Relaxed point defects in ZnBeSi2N4 (P21)

Each is one defect in a periodic cell, named by the atoms that it adds and removes. Nearby atoms may have rearranged, and its site needn't be the most stable one. Unless it was free, the lattice is the bulk crystal's, which may come from another functional.

One Zn vacancy (Be40N160Si80Zn39, charge -2), loosely relaxed in r2SCAN:
319
Lattice="-6.0542 9.6824 10.2473 6.0542 9.6824 -10.2473 -12.0082 9.6824 -5.1172" pbc="T T T"
Be -5.195 16.934 -13.28
N -5.172 18.748 -13.294
N -3.681 16.258 -12.61
Be -0.703 14.508 -12.341
N -6.767 16.321 -12.305
Be -6.692 19.33 -12.344
N -6.768 21.164 -12.302
N -3.871 14.102 -10.763
N -3.889 18.963 -10.754
Zn 2.263 12.094 -10.691
N -0.555 13.84 -10.72
Si -6.692 16.945 -10.667
Zn -3.747 16.964 -10.709
N -6.575 18.685 -10.713
Si -6.696 21.786 -10.664
N 0.628 11.419 -9.768
Zn -8.199 14.515 -9.792
Si -5.252 14.526 -9.821
Zn -2.189 14.529 -9.803
Si 0.754 14.525 -9.822
N -5.38 16.266 -9.768
Zn -8.203 19.359 -9.794
Si -5.262 19.37 -9.819
N 3.944 11.685 -9.733
N -8.078 16.522 -9.728
N -2.064 16.527 -9.735
N -8.082 21.365 -9.723
N 0.824 9.06 -8.177
Be 0.777 12.073 -8.152
N -5.182 13.905 -8.181
N 0.826 13.902 -8.18
Be -5.236 16.916 -8.153
N -5.195 18.746 -8.173
Be -5.252 12.066 -8.139
Si -2.192 12.091 -8.056
Si 3.829 12.089 -8.06
Si -8.203 16.925 -8.054
Si -2.188 16.936 -8.065
Si -8.205 21.775 -8.051
Si -8.2 12.088 -8.049
N 3.758 8.993 -7.886
N -8.267 13.837 -7.886
N -2.25 13.837 -7.885
N -8.27 18.671 -7.879
N -8.273 23.518 -7.876
N -3.702 11.417 -7.481
N 2.309 11.414 -7.485
N -9.717 16.247 -7.479
N -3.701 16.257 -7.483
N -9.719 21.092 -7.475
N -9.72 25.947 -7.471
Si -3.775 9.669 -7.294
Si 2.247 9.668 -7.31
Si -9.782 14.496 -7.293
Si -3.767 14.511 -7.307
Si -9.783 19.347 -7.302
Si -3.771 19.353 -7.309
Si -9.781 24.211 -7.293
Be -0.725 9.653 -7.211
N -6.776 11.495 -7.192
N -0.767 11.483 -7.187
Be -6.731 14.486 -7.21
Be -0.72 14.497 -7.216
N -6.782 16.323 -7.188
N -0.769 16.324 -7.189
Be -6.735 19.329 -7.211
N -6.788 21.159 -7.182
Zn 2.246 7.252 -5.57
N -6.551 8.994 -5.64
N -0.572 9 -5.596
N -3.88 9.281 -5.619
N 2.12 9.26 -5.637
Zn -3.781 12.089 -5.56
Zn 2.245 12.097 -5.571
N -6.567 13.845 -5.617
N -0.568 13.844 -5.598
N -9.913 14.08 -5.634
N -3.881 14.105 -5.634
N 2.121 14.102 -5.636
Zn -9.78 16.918 -5.559
Zn -3.769 16.934 -5.568
N -6.591 18.673 -5.592
N -9.907 18.931 -5.631
N -3.895 18.942 -5.636
Zn -9.78 21.784 -5.56
N -6.59 23.519 -5.593
N -9.902 23.779 -5.628
Si -0.702 7.26 -5.544
Zn -9.745 11.985 -5.541
Si -6.74 12.081 -5.527
Si -0.698 12.104 -5.545
Si -6.718 16.929 -5.541
Si -0.698 16.946 -5.547
Si -6.716 21.784 -5.542
Si -11.262 9.683 -4.703
Si -5.33 9.676 -4.708
Zn -2.21 9.68 -4.673
Si 0.737 9.68 -4.696
Zn -8.217 14.449 -4.671
Si -11.283 14.507 -4.695
Si -5.278 14.515 -4.703
Zn -2.204 14.513 -4.674
Si 0.74 14.527 -4.693
Zn -8.223 19.349 -4.671
Si -11.289 19.358 -4.692
Si -5.28 19.358 -4.696
Zn -2.206 19.353 -4.677
Si -11.281 24.22 -4.693
Zn -8.217 24.229 -4.671
N 0.611 6.579 -4.647
N -2.085 6.839 -4.607
N -11.43 11.427 -4.628
N -5.4 11.426 -4.643
N 0.613 11.421 -4.646
N -2.078 11.689 -4.605
N -8.095 11.76 -4.606
N -11.418 16.253 -4.639
N -5.399 16.26 -4.644
N 0.612 16.265 -4.647
N -8.097 16.5 -4.603
N -2.082 16.522 -4.607
N -11.414 21.098 -4.641
N -5.405 21.097 -4.644
N -8.097 21.353 -4.603
N -11.405 25.954 -4.647
N 0.803 4.22 -3.057
N -5.206 9.055 -3.059
N 0.807 9.057 -3.056
N -5.208 13.904 -3.055
N 0.809 13.904 -3.053
N -11.222 18.738 -3.052
N -5.21 18.739 -3.053
N -11.221 23.584 -3.053
Be -5.27 7.236 -3.031
Be 0.76 7.225 -3.027
Be -11.252 12.067 -3.026
Si -8.22 12.065 -2.967
Be -5.273 12.061 -3.035
Be 0.759 12.076 -3.027
N -11.225 13.906 -3.045
Be -11.269 16.905 -3.022
Be -5.257 16.908 -3.028
Be 0.767 16.931 -3.021
Be -11.268 21.759 -3.025
Be -5.257 21.755 -3.028
Si -2.209 7.25 -2.934
Si -8.216 7.306 -2.941
Si -2.209 12.09 -2.934
Si -8.224 16.917 -2.935
Si -2.205 16.93 -2.933
Si -8.223 21.773 -2.933
N -2.275 4.149 -2.76
N -2.269 8.993 -2.754
N -2.272 13.835 -2.756
N -8.288 18.666 -2.76
N -2.278 18.674 -2.763
N -8.287 23.512 -2.758
N -8.272 8.978 -2.658
N -8.286 13.835 -2.732
N -3.719 6.57 -2.355
N -9.739 11.421 -2.352
N -3.72 11.413 -2.358
N -9.739 16.252 -2.35
N -3.723 16.254 -2.359
N -9.736 21.091 -2.358
N -3.724 21.092 -2.36
Si -3.791 4.828 -2.187
Si -9.765 9.665 -2.21
Si -3.799 9.666 -2.195
Si -9.797 14.503 -2.176
Si -3.792 14.508 -2.186
Si -9.801 19.347 -2.183
Si -3.79 19.348 -2.184
Si -9.798 24.206 -2.188
Be -0.739 4.806 -2.091
N -6.794 6.631 -2.067
N -0.786 6.638 -2.066
Be -6.795 9.646 -2.121
Be -0.743 9.65 -2.091
N -6.797 11.486 -2.065
N -0.785 11.482 -2.064
Be -12.763 14.491 -2.087
Be -6.765 14.483 -2.09
Be -0.737 14.499 -2.089
N -12.818 16.323 -2.058
N -6.801 16.321 -2.06
N -0.79 16.323 -2.062
Be -12.768 19.334 -2.084
Be -6.758 19.329 -2.089
N -12.814 21.164 -2.061
N -6.804 21.157 -2.062
Be -12.763 24.179 -2.089
N -0.599 4.159 -0.475
N -3.917 4.417 -0.513
N -6.597 9.003 -0.461
N -0.591 8.994 -0.474
N -3.907 9.263 -0.514
Zn -9.806 12.088 -0.453
N -12.626 13.844 -0.466
N -6.606 13.841 -0.467
N -0.585 13.844 -0.474
N -9.933 14.103 -0.5
N -3.911 14.101 -0.511
N -12.62 18.684 -0.472
N -6.612 18.68 -0.47
N -0.611 18.69 -0.465
N -9.926 18.942 -0.513
N -3.919 18.941 -0.512
N -12.619 23.527 -0.473
Si -0.715 2.416 -0.421
Si -6.736 7.269 -0.435
Zn -3.794 7.257 -0.444
Si -0.717 7.253 -0.423
Si -6.736 12.098 -0.431
Zn -3.79 12.091 -0.447
Si -0.713 12.105 -0.423
Si -12.75 16.945 -0.413
Zn -9.807 16.936 -0.435
Si -6.736 16.94 -0.42
Zn -3.784 16.934 -0.442
Si -0.709 16.955 -0.421
Si -12.745 21.786 -0.417
Zn -9.805 21.782 -0.441
Si -6.736 21.784 -0.422
Zn -2.228 4.832 0.445
Zn -8.245 9.675 0.425
Si -5.294 9.683 0.425
Zn -2.224 9.675 0.442
Si -11.314 14.524 0.436
Zn -8.243 14.511 0.448
Si -5.296 14.52 0.427
Zn -2.221 14.517 0.443
Si -11.308 19.361 0.435
Si -5.301 19.361 0.427
Zn -2.227 19.361 0.446
N -5.428 6.581 0.479
N -2.104 6.839 0.516
N -11.445 11.429 0.49
N -5.423 11.425 0.481
N -8.117 11.686 0.518
N -2.099 11.683 0.514
Zn -14.257 14.523 0.46
N -11.44 16.263 0.485
N -5.422 16.261 0.48
N -14.135 16.524 0.523
N -8.118 16.521 0.523
N -2.099 16.518 0.515
Zn -14.254 19.363 0.464
Zn -8.247 19.358 0.457
N -11.435 21.103 0.477
N -14.13 21.371 0.517
N -8.118 21.363 0.518
Be -5.278 7.235 2.092
N -5.224 9.063 2.07
Be -11.293 12.078 2.1
Be -5.277 12.073 2.093
N -11.244 13.903 2.077
N -5.228 13.903 2.071
Be -11.306 16.921 2.114
Be -5.277 16.913 2.096
N -11.224 18.738 2.06
Si -2.227 7.249 2.188
Si -8.245 12.091 2.187
Si -2.226 12.091 2.187
Si -14.259 16.942 2.202
Si -8.247 16.934 2.195
Si -2.224 16.932 2.186
N -2.295 4.153 2.363
N -8.31 8.996 2.363
N -2.292 8.994 2.361
N -8.311 13.836 2.37
N -2.293 13.834 2.361
N -14.333 18.682 2.353
N -8.305 18.678 2.37
N -15.776 21.103 2.747
N -3.744 6.573 2.763
N -9.759 11.415 2.768
N -3.741 11.415 2.761
N -9.756 16.257 2.774
N -3.743 16.255 2.761
Si -3.809 4.829 2.939
Si -3.807 9.671 2.939
Si -9.827 14.516 2.947
Si -3.807 14.511 2.938
Be -6.775 9.653 3.029
Be -12.798 14.513 3.045
Be -6.778 14.494 3.034
Si -15.833 19.356 2.98
N -6.824 11.483 3.058
N -12.844 16.32 3.064
N -6.821 16.323 3.06
Be -12.836 19.339 3.099
N -6.626 9.003 4.645
N -3.932 9.265 4.609
N -9.953 14.099 4.617
N -3.934 14.103 4.609
N -15.983 18.982 4.604
Zn -3.807 7.262 4.682
Zn -9.828 12.098 4.683
Si -6.756 12.101 4.7
Zn -3.808 12.094 4.681
N -6.63 13.842 4.65
Zn -15.793 17.048 4.72
Si -12.781 17.003 4.711
Zn -9.842 16.962 4.692
Si -5.316 9.682 5.554
N -5.446 11.423 5.595
N -8.14 11.678 5.64
Si -11.341 14.535 5.552
Zn -8.268 14.519 5.571
Si -5.318 14.521 5.551
N -11.464 16.264 5.604
N -14.146 16.52 5.65
N -5.254 9.064 7.185
Be -5.286 12.069 7.221
N -11.261 13.895 7.191
Si -8.26 12.087 7.315
Be -6.781 9.646 8.161
N -6.844 11.481 8.183
